Relaxed point defects in ZnBeTe2 (Pna21)

Each is one defect in a periodic cell, named by the atoms that it adds and removes. Nearby atoms may have rearranged, and its site needn't be the most stable one. Unless it was free, the lattice is the bulk crystal's, which may come from another functional.

One interstitial H atom (Be12HTe24Zn12, charge +1), loosely relaxed in HSE06:
49
Lattice="-7.1617 0 6.8378 0 -8.3062 6.8378 7.1617 8.3062 6.8378" pbc="T T T"
Zn -0.705 -1.154 3.332
Te 0.68 1.157 3.833
Te 0.525 -3.218 4.37
Te -3.086 -0.889 4.384
H 0.696 1.235 5.497
Be 0.616 -3.083 6.812
Be -3.014 -1.021 6.819
Zn 4.215 3.178 6.807
Zn 0.624 1.022 7.549
Te 6.503 7.192 7.545
Te -4.252 -2.98 7.577
Te -0.691 -1.185 7.608
Te 2.923 5.334 7.597
Te -0.495 -5.038 7.747
Te -4.026 0.965 7.749
Te 3.181 0.953 7.833
Te -0.514 3.317 7.849
Be -4.141 -7.232 10.239
Be -0.6 -5.093 10.177
Zn -4.197 -3.096 10.208
Zn 2.986 -3.076 10.241
Be -4.037 1.07 10.185
Be 6.6 3.116 10.248
Zn 2.966 5.214 10.245
Zn -0.64 -1.049 10.275
Be 3.042 1.067 10.29
Be -0.563 3.149 10.301
Te -2.885 -5.273 10.985
Te 0.677 1.159 11.007
Te -2.896 3.033 11.009
Te 4.272 3.034 11.002
Te 0.533 -3.219 11.22
Te -3.097 -0.898 11.226
Te 4.095 -0.895 11.233
Te 0.519 5.111 11.227
Zn -6.506 -7.226 13.625
Zn -2.933 -5.13 13.629
Zn 4.194 3.147 13.636
Be 0.613 -3.058 13.671
Be -2.989 -1.029 13.668
Be 4.158 -1.006 13.671
Zn 0.649 1.085 13.678
Be 0.582 5.227 13.668
Te -4.24 -2.978 14.43
Te -0.652 -1.116 14.409
Te 3.109 0.957 14.634
Te -0.492 3.26 14.64
Zn -0.618 -1.026 17.064
Te 0.684 1.158 17.828

One interstitial H atom (Be12HTe24Zn12, atomic moments summing to 0.6 μB), loosely relaxed in HSE06:
49
Lattice="-7.1617 0 6.8378 0 -8.3062 6.8378 7.1617 8.3062 6.8378" pbc="T T T"
Zn -0.775 -1.345 3.299
H 0.179 -0.056 3.719
Te 0.913 1.59 4.332
Te 0.518 -3.339 4.377
Te -3.121 -0.924 4.386
Be 0.571 -3.1 6.815
Be -3.009 -1.018 6.827
Zn 4.217 3.138 6.795
Zn 0.651 1.096 6.896
Te -0.657 -1.109 7.531
Te 6.474 7.131 7.517
Te -4.253 -2.987 7.577
Te 2.905 5.313 7.567
Te -0.497 -5.058 7.808
Te 3.117 0.948 7.807
Te -4.058 0.955 7.799
Te -0.494 3.281 7.804
Be -4.136 -7.259 10.234
Be -0.573 -5.063 10.247
Zn -4.212 -3.115 10.216
Zn 2.957 -3.096 10.207
Zn -0.668 -0.953 10.183
Be -4.051 1.137 10.244
Be 3.023 1.057 10.25
Be -0.515 3.159 10.241
Zn 2.978 5.191 10.219
Be 6.608 3.029 10.25
Te -2.884 -5.29 10.997
Te 0.68 1.176 10.98
Te 4.276 3.004 10.997
Te -2.816 3.072 10.987
Te 0.495 -3.087 11.186
Te -3.123 -0.893 11.208
Te 4.077 -0.908 11.194
Te 0.542 5.097 11.201
Zn -2.941 -5.152 13.649
Be 0.576 -3.064 13.647
Be 4.147 -1.035 13.631
Zn 0.636 1.058 13.631
Zn 4.214 3.141 13.649
Be 0.581 5.194 13.644
Zn -6.531 -7.262 13.693
Be -3.003 -1.013 13.657
Te -4.261 -2.979 14.398
Te -0.665 -1.12 14.403
Te 3.101 0.933 14.619
Te -0.488 3.224 14.638
Zn -0.621 -1.052 17.054
Te 0.691 1.097 17.857

One interstitial H atom (Be12HTe24Zn12, charge -1), relaxed in HSE06:
49
Lattice="-7.1617 0 6.8378 0 -8.3062 6.8378 7.1617 8.3062 6.8378" pbc="T T T"
Zn -0.606 -1.048 3.444
Te 0.683 1.14 4.177
Te 0.518 -3.245 4.42
Te -3.069 -0.926 4.434
Zn 0.632 1.013 6.818
Be 0.562 -3.118 6.878
Be -3.021 -0.971 6.888
Zn 4.22 3.238 6.921
Te -4.225 -2.987 7.619
Te -0.676 -1.155 7.6
Te 2.907 5.36 7.611
Te 6.565 7.163 7.629
Te -0.485 -5.123 7.785
Te -3.986 1.043 7.807
Te 3.07 1.009 7.849
Te -0.424 3.13 7.946
Be -0.58 -5.217 10.213
Be -4.127 1.025 10.25
Zn 3.03 5.194 10.197
Be -4.152 -7.306 10.265
Zn -4.189 -3.143 10.262
Zn -0.649 -1.086 10.254
Be 3.015 1.028 10.301
Be 6.613 3.075 10.294
Zn 3.002 -3.126 10.351
Be -0.561 3.079 10.363
Te -2.908 -5.356 10.969
Te 4.274 2.986 11.04
Te 0.674 1.087 11.059
Te -2.888 2.981 11.095
Te 0.496 -3.265 11.179
Te -3.097 -0.933 11.28
Te 4.104 -0.92 11.296
Te 0.559 5.053 11.267
H -1.844 -3.308 12.789
Be -0.55 -3.221 13.349
Zn -2.715 -4.779 13.551
Zn -6.427 -7.293 13.695
Zn 0.658 1 13.704
Zn 4.213 3.12 13.689
Be 0.608 5.191 13.718
Be 4.223 -1.075 13.758
Be -3.061 -0.948 13.762
Te -4.307 -2.926 14.538
Te -0.747 -1.109 14.489
Te 3.121 0.904 14.659
Te -0.451 3.201 14.685
Zn -0.614 -1.092 17.13
Te 0.685 1.105 17.875
